Relaxed structures from a DFT study of an O vacancy holding one H in amorphous In-Zn oxide (In:Zn = 5:1)

They can include metastable forms and reference structures, such as a clean host or a free molecule. Learned potentials proposed many of the starting structures, and made any amorphous part.

A periodic cell (HIn60O101Zn12, charge +1), relaxed in HSE06:
174
Lattice="13.2983 0 0 0 13.2983 0 0 0 13.2983" pbc="T T T"
O 5.941 11.246 0.066
In 12.479 5.366 0.229
Zn 6.317 13.177 0.245
In 0.744 11.663 0.307
O 0.531 3.642 0.409
O 11.055 6.896 0.44
In 7.946 10.452 0.375
O 0.68 0.586 0.544
In 6.824 5.436 0.512
In 4.653 7.874 0.507
O 8.627 8.426 0.557
In 10.963 9.031 0.749
O 2.915 12.184 0.789
O 3.215 2.553 0.893
O 0.761 6.695 0.897
O 13.065 9.781 0.926
In 10.088 13.071 0.901
O 3.06 9.015 0.997
O 10.084 10.946 1.202
O 11.463 1.373 1.726
Zn 10.451 3.465 1.7
O 6.153 1.068 1.771
O 6.063 7.224 1.816
In 5.068 2.771 1.905
O 8.626 5.742 1.963
In 1.908 3.671 2.175
O 6.035 4.6 2.326
O 11.764 4.788 2.305
Zn 10.525 6.362 2.438
O 0.81 11.797 2.488
In 0.085 0.522 2.615
O 8.959 2.724 2.584
In 8.026 7.863 2.566
O 7.657 10.035 2.581
In 1.243 7.156 2.804
O 10.235 8.377 2.836
Zn 2.829 11.883 2.781
O 9.25 13.02 2.826
Zn 13.07 10.217 2.929
Zn 5.003 6.186 3.118
In 7.511 1.03 3.255
O 0.879 2.28 3.296
In 9.574 10.818 3.265
In 7.834 4.387 3.439
O 3.624 3.192 3.477
O 1.119 5.179 3.546
O 3.14 7.323 3.63
In 10.483 1.39 3.715
O 0.041 8.473 3.73
O 4.169 10.885 3.803
O 3.006 0.066 3.974
O 11.992 13.289 4.002
O 11.47 10.466 4.15
O 6.505 2.716 4.304
In 6.457 10.604 4.284
O 6.579 12.722 4.335
In 12.389 4.604 4.368
O 7.647 6.727 4.354
O 10.99 6.207 4.576
O 5.723 8.734 4.665
In 3.69 9.079 4.706
In 2.281 1.8 4.814
In 11.479 8.33 4.771
O 8.775 1.335 4.941
O 11.36 2.888 4.866
O 4.749 5.56 4.934
In 2.585 5.474 5.052
O 8.518 10.899 5.109
In 4.638 12.866 5.149
In 4.795 3.446 5.253
O 8.443 4.341 5.374
Zn 6.123 7.061 5.53
In 11.936 12.004 5.572
In 9.152 6.194 5.779
In 8.351 12.881 5.909
O 4.183 1.449 5.963
O 2.651 3.628 6.018
O 9.779 8.228 6.066
O 0.777 1.318 6.21
O 0.031 4.79 6.236
In 7.595 2.656 6.276
O 10.615 0.15 6.519
O 2.088 6.748 6.487
O 0.365 11.45 6.526
O 5.365 11.47 6.49
O 3.309 9.245 6.695
In 11.006 2.199 6.771
O 12.458 8.197 6.756
Zn 9.145 10.025 6.852
O 7.039 0.8 7.083
O 11.011 10.8 7.13
O 5.664 3.562 7.225
In 0.929 3.162 7.325
In 0.195 6.504 7.415
O 5.644 7.081 7.389
O 9.215 2.83 7.545
In 1.052 13.138 7.628
O 8.518 11.804 7.711
In 3.454 7.44 7.833
In 12.819 9.991 7.843
O 8.966 6.166 7.917
In 4.39 1.857 7.996
In 10.433 7.672 8.041
In 4.051 10.679 8.021
O 12.284 2.804 8.201
In 6.597 12.34 8.249
In 10.453 12.438 8.395
O 2.232 1.759 8.484
In 5.799 5.244 8.548
Zn 6.856 8.419 8.569
O 8.717 9.014 8.566
O 2.44 11.915 8.575
O 4.74 13.184 8.583
O 11.892 6.172 8.829
O 12.608 12.922 8.834
O 5.992 10.263 8.929
O 1.397 7.132 9.036
O 0.993 4.164 9.261
O 11.46 8.965 9.348
O 3.954 5.887 9.374
O 3.703 8.849 9.417
In 8.875 2.631 9.496
O 0.581 10.277 9.604
O 9.981 0.85 9.703
O 7.161 4.099 9.746
In 12.132 4.185 9.773
O 6.626 6.917 9.873
O 4.743 2.321 10.024
In 8.507 5.79 10.014
O 10.066 4.163 10.309
In 1.807 8.75 10.293
In 1.734 2.414 10.404
In 9.587 9.611 10.443
O 10.233 11.672 10.361
O 6.853 12.705 10.407
In 1.856 5.642 10.474
In 1.827 11.842 10.549
In 4.653 0.217 10.602
In 11.98 0.243 10.678
In 11.872 7.298 10.741
O 9.748 7.257 10.826
In 4.733 7.363 10.789
In 6.103 10.678 11.009
O 12.992 2.12 11.081
Zn 12.479 10.244 11.143
O 4.099 11.543 11.063
O 2.438 0.547 11.223
In 8.797 13.116 11.19
In 6.185 2.812 11.408
O 12.843 5.498 11.405
O 8.176 2.132 11.475
O 0.119 8.397 11.526
O 7.975 10.154 11.6
O 2.384 3.993 11.693
O 2.658 7.251 11.67
O 13.234 12.044 11.662
O 10.982 9.395 12.015
Zn 9.416 3.68 12.15
O 5.081 9.024 12.086
O 1.933 10.341 12.169
O 8.29 5.312 12.337
O 10.899 0.539 12.453
O 5.046 0.936 12.497
O 5.14 6.246 12.618
Zn 9.307 6.964 12.76
H 1.154 3.743 12.944
In 3.898 10.666 13.022
In 12.423 1.973 13.138
O 11.039 3.64 13.17
O 5.648 3.713 13.16
In 3.645 4.725 13.223
In 1.284 8.441 13.22
O 8.271 12.71 13.19
In 2.936 0.794 13.251

A periodic cell (HIn60O101Zn12, charge +1), relaxed in r2SCAN:
174
Lattice="13.2983 0 0 0 13.2983 0 0 0 13.2983" pbc="T T T"
O 5.923 11.221 0.074
In 12.564 5.334 0.25
In 0.741 11.68 0.326
Zn 6.242 13.171 0.287
O 11.113 6.896 0.399
In 7.95 10.471 0.395
In 6.844 5.421 0.549
O 0.74 0.651 0.582
O 0.412 3.628 0.564
In 4.647 7.904 0.588
O 8.671 8.409 0.583
In 10.977 9.038 0.747
O 3.275 2.866 0.77
O 2.878 12.206 0.805
O 0.906 6.649 0.892
In 10.082 13.084 0.872
O 3.046 9.058 1.046
O 13.078 9.758 0.954
O 10.088 10.958 1.205
Zn 10.093 3.892 1.629
O 11.485 1.237 1.695
O 6.137 7.288 1.828
O 5.998 0.978 1.851
O 8.702 5.563 1.913
In 5.08 2.794 1.995
In 1.737 3.575 2.125
O 11.694 4.866 2.338
O 5.905 4.72 2.356
Zn 10.582 6.45 2.462
O 0.777 11.792 2.515
O 8.89 2.752 2.574
In 8.054 7.943 2.587
O 7.667 10.085 2.611
In 0.026 0.49 2.652
In 1.238 7.186 2.816
O 10.264 8.356 2.844
Zn 2.809 11.87 2.762
O 9.208 13.056 2.81
Zn 13.056 10.209 2.94
In 7.466 1.014 3.242
Zn 5.077 6.351 3.222
In 9.567 10.924 3.28
O 0.782 2.253 3.381
O 3.511 3.248 3.441
In 7.718 4.403 3.474
O 1.133 5.177 3.49
In 10.431 1.491 3.61
O 3.19 7.316 3.569
O 0.053 8.489 3.778
O 4.13 10.898 3.823
O 3.002 0.104 3.887
O 11.895 0.029 4.045
O 11.46 10.47 4.138
O 6.396 2.716 4.191
In 12.391 4.612 4.339
O 7.671 6.732 4.287
In 6.472 10.593 4.398
O 6.596 12.725 4.373
O 5.711 8.679 4.598
O 10.994 6.219 4.659
In 3.669 9.073 4.72
In 2.254 1.788 4.816
O 11.294 2.94 4.824
In 11.461 8.356 4.803
O 8.725 1.389 4.935
In 2.573 5.458 5.026
O 4.757 5.582 4.988
O 8.538 10.92 5.141
In 4.61 12.822 5.098
In 4.757 3.452 5.262
O 8.161 4.439 5.456
Zn 6.19 7.065 5.551
In 11.913 12.002 5.577
In 9.157 6.188 5.791
O 4.164 1.404 5.943
In 8.353 12.926 5.935
O 2.658 3.618 6.017
O 9.726 8.263 6.048
O 0.706 1.318 6.194
O 0.065 4.79 6.193
In 7.577 2.666 6.329
O 2.074 6.819 6.404
O 5.424 11.413 6.432
O 10.572 0.119 6.534
O 0.367 11.453 6.507
In 11.1 2.137 6.702
O 3.312 9.286 6.71
O 12.435 8.208 6.77
Zn 9.125 10.03 6.872
O 11.011 10.775 7.139
O 7.004 0.833 7.166
O 5.633 3.531 7.222
In 0.943 3.164 7.31
O 9.321 2.874 7.429
In 0.202 6.501 7.398
O 5.707 7.127 7.385
In 1.046 13.151 7.627
O 8.529 11.806 7.724
In 3.432 7.472 7.824
O 9.005 6.196 7.908
In 12.844 10.009 7.862
In 4.463 1.729 7.98
In 10.468 7.71 8.019
In 4.076 10.728 8.055
O 12.306 2.752 8.201
In 6.634 12.314 8.307
In 10.472 12.412 8.422
O 2.25 1.733 8.456
In 5.793 5.26 8.51
Zn 6.854 8.412 8.584
O 8.713 9.014 8.58
O 2.383 11.881 8.566
O 4.708 13.008 8.598
O 11.902 6.185 8.825
O 6.03 10.247 8.942
O 12.625 12.907 8.867
O 1.394 7.19 9.005
O 0.966 4.209 9.191
O 3.936 5.931 9.29
In 9.021 2.659 9.386
O 3.724 8.883 9.427
O 11.468 8.992 9.364
O 7.328 4.116 9.512
O 10.021 0.852 9.655
O 0.552 10.315 9.652
In 12.147 4.181 9.759
O 6.607 6.901 9.913
O 4.96 2.142 9.961
In 8.54 5.834 9.979
O 10.108 4.211 10.3
In 1.826 8.799 10.296
In 1.633 2.39 10.357
O 10.203 11.688 10.401
In 1.726 5.686 10.501
In 9.58 9.622 10.456
O 6.85 12.691 10.468
In 1.807 11.887 10.559
In 4.693 0.186 10.671
In 11.971 0.292 10.702
In 4.697 7.308 10.819
O 9.752 7.29 10.847
In 11.873 7.311 10.757
H 5.136 4.475 10.966
In 6.096 10.625 11.035
O 12.915 2.195 11.089
O 4.088 11.503 11.056
O 2.398 0.575 11.22
In 6.383 3.043 11.184
Zn 12.472 10.272 11.157
In 8.804 13.201 11.217
O 8.258 2.163 11.378
O 12.899 5.519 11.388
O 2.394 3.964 11.487
O 0.127 8.409 11.534
O 7.958 10.077 11.64
O 2.651 7.262 11.652
O 13.201 12.08 11.709
O 10.989 9.428 12.024
Zn 9.423 3.68 12.106
O 5.075 8.956 12.115
O 1.919 10.353 12.181
O 8.257 5.327 12.283
O 10.809 0.628 12.412
O 4.86 0.852 12.627
In 4.067 4.225 12.556
Zn 9.329 6.941 12.767
O 4.96 6.133 12.86
In 3.879 10.692 13.04
In 12.405 2.094 13.216
O 10.95 3.715 13.214
In 1.298 8.444 13.223
O 8.214 12.731 13.216
In 2.85 0.887 13.296
O 5.971 3.511 13.262

A periodic cell (HIn60O101Zn12, charge +1), relaxed in HSE06:
174
Lattice="13.2983 0 0 0 13.2983 0 0 0 13.2983" pbc="T T T"
O 5.928 11.193 0.092
In 12.561 5.335 0.257
In 0.753 11.668 0.328
Zn 6.242 13.15 0.312
O 11.108 6.896 0.403
In 7.953 10.461 0.386
O 0.736 0.632 0.581
O 0.393 3.629 0.598
In 6.835 5.398 0.553
In 4.685 7.911 0.556
O 8.655 8.406 0.589
O 3.258 2.862 0.737
In 10.971 9.036 0.74
O 2.873 12.19 0.811
O 0.883 6.676 0.898
O 13.074 9.761 0.936
In 10.071 13.072 0.87
O 3.075 9.041 0.997
O 10.078 10.948 1.205
Zn 10.1 3.903 1.646
O 11.488 1.211 1.695
O 6.127 7.258 1.826
O 6.053 1.017 1.853
In 5.066 2.782 1.929
O 8.695 5.547 1.922
In 1.744 3.54 2.133
O 5.936 4.667 2.356
O 11.697 4.885 2.361
Zn 10.573 6.46 2.451
O 0.778 11.78 2.511
In 0.015 0.46 2.644
O 8.91 2.745 2.596
In 8.042 7.94 2.588
O 7.672 10.076 2.607
In 1.234 7.163 2.823
O 10.249 8.358 2.841
Zn 2.825 11.873 2.779
O 9.207 13.05 2.799
Zn 13.048 10.197 2.93
Zn 5.065 6.303 3.201
In 7.48 1.026 3.269
In 9.561 10.926 3.276
O 0.84 2.18 3.36
O 3.547 3.191 3.411
In 7.738 4.387 3.487
O 1.152 5.157 3.489
In 10.445 1.48 3.608
O 3.173 7.331 3.575
O 0.025 8.462 3.748
O 4.165 10.878 3.809
O 3.007 0.051 3.973
O 11.899 0.023 4.053
O 11.448 10.473 4.141
O 6.444 2.718 4.283
O 7.674 6.733 4.289
In 12.371 4.636 4.361
In 6.465 10.613 4.352
O 6.584 12.73 4.367
O 5.735 8.705 4.606
O 10.998 6.236 4.68
In 3.7 9.074 4.71
In 2.26 1.757 4.834
O 11.336 2.922 4.817
In 11.457 8.363 4.801
O 8.76 1.367 4.937
In 2.559 5.458 5.042
O 4.733 5.562 4.964
O 8.526 10.939 5.13
In 4.634 12.843 5.146
In 4.745 3.435 5.252
O 8.243 4.427 5.446
Zn 6.18 7.075 5.537
In 11.902 12.003 5.584
In 9.16 6.206 5.788
In 8.359 12.926 5.943
O 4.164 1.419 5.974
O 2.638 3.609 5.984
O 9.738 8.274 6.054
O 0.737 1.317 6.229
O 0.078 4.819 6.192
In 7.563 2.666 6.309
O 2.086 6.811 6.42
O 5.401 11.439 6.466
O 0.341 11.466 6.529
O 10.588 0.125 6.552
In 11.064 2.148 6.692
O 3.341 9.277 6.695
O 12.443 8.232 6.77
Zn 9.123 10.049 6.873
O 7.011 0.82 7.13
O 5.617 3.542 7.222
O 11.004 10.795 7.154
In 0.931 3.173 7.31
O 9.285 2.833 7.439
In 0.205 6.531 7.389
O 5.715 7.121 7.373
In 1.03 13.144 7.647
O 8.519 11.822 7.731
In 3.443 7.476 7.819
O 9.034 6.213 7.9
In 12.826 10.022 7.87
In 4.431 1.761 8.013
In 10.469 7.733 8.017
In 4.066 10.724 8.05
O 12.274 2.804 8.163
In 6.616 12.333 8.3
In 10.462 12.429 8.432
O 2.244 1.774 8.479
In 5.793 5.271 8.495
Zn 6.849 8.427 8.589
O 8.716 9.023 8.587
O 2.394 11.9 8.574
O 4.714 13.056 8.624
O 11.909 6.219 8.819
O 6.012 10.262 8.945
O 12.617 12.921 8.888
O 1.392 7.174 9.006
O 0.934 4.206 9.2
O 3.954 5.947 9.268
In 9.033 2.663 9.395
O 3.705 8.884 9.413
O 11.461 8.998 9.367
O 7.339 4.148 9.491
O 0.566 10.307 9.639
O 10.016 0.854 9.678
In 12.128 4.228 9.713
O 6.603 6.909 9.903
O 4.978 2.15 9.991
In 8.538 5.854 9.956
O 10.109 4.223 10.285
In 1.819 8.784 10.282
In 1.605 2.39 10.371
O 10.186 11.691 10.397
In 1.684 5.687 10.506
In 9.579 9.633 10.457
O 6.856 12.687 10.465
In 1.821 11.879 10.563
In 4.713 0.197 10.691
In 11.972 0.273 10.728
In 4.686 7.304 10.8
O 9.752 7.279 10.845
In 11.863 7.328 10.76
H 5.136 4.514 10.945
In 6.101 10.631 11.029
O 12.92 2.157 11.116
O 4.105 11.512 11.069
O 2.391 0.573 11.217
In 6.399 3.098 11.154
Zn 12.489 10.261 11.165
In 8.798 13.203 11.213
O 8.252 2.191 11.36
O 12.873 5.529 11.388
O 2.384 3.974 11.466
O 0.135 8.401 11.529
O 2.645 7.25 11.627
O 7.954 10.071 11.637
O 13.214 12.063 11.714
O 10.988 9.41 12.017
Zn 9.434 3.704 12.096
O 5.084 8.946 12.085
O 1.928 10.351 12.172
O 8.241 5.328 12.296
O 10.81 0.608 12.425
In 4.053 4.232 12.523
O 4.83 0.793 12.664
Zn 9.32 6.943 12.763
O 4.952 6.122 12.868
In 3.884 10.694 13.033
In 12.402 2.092 13.228
O 5.941 3.514 13.229
O 10.949 3.709 13.228
In 1.309 8.443 13.214
O 8.219 12.719 13.202
In 2.827 0.866 13.284
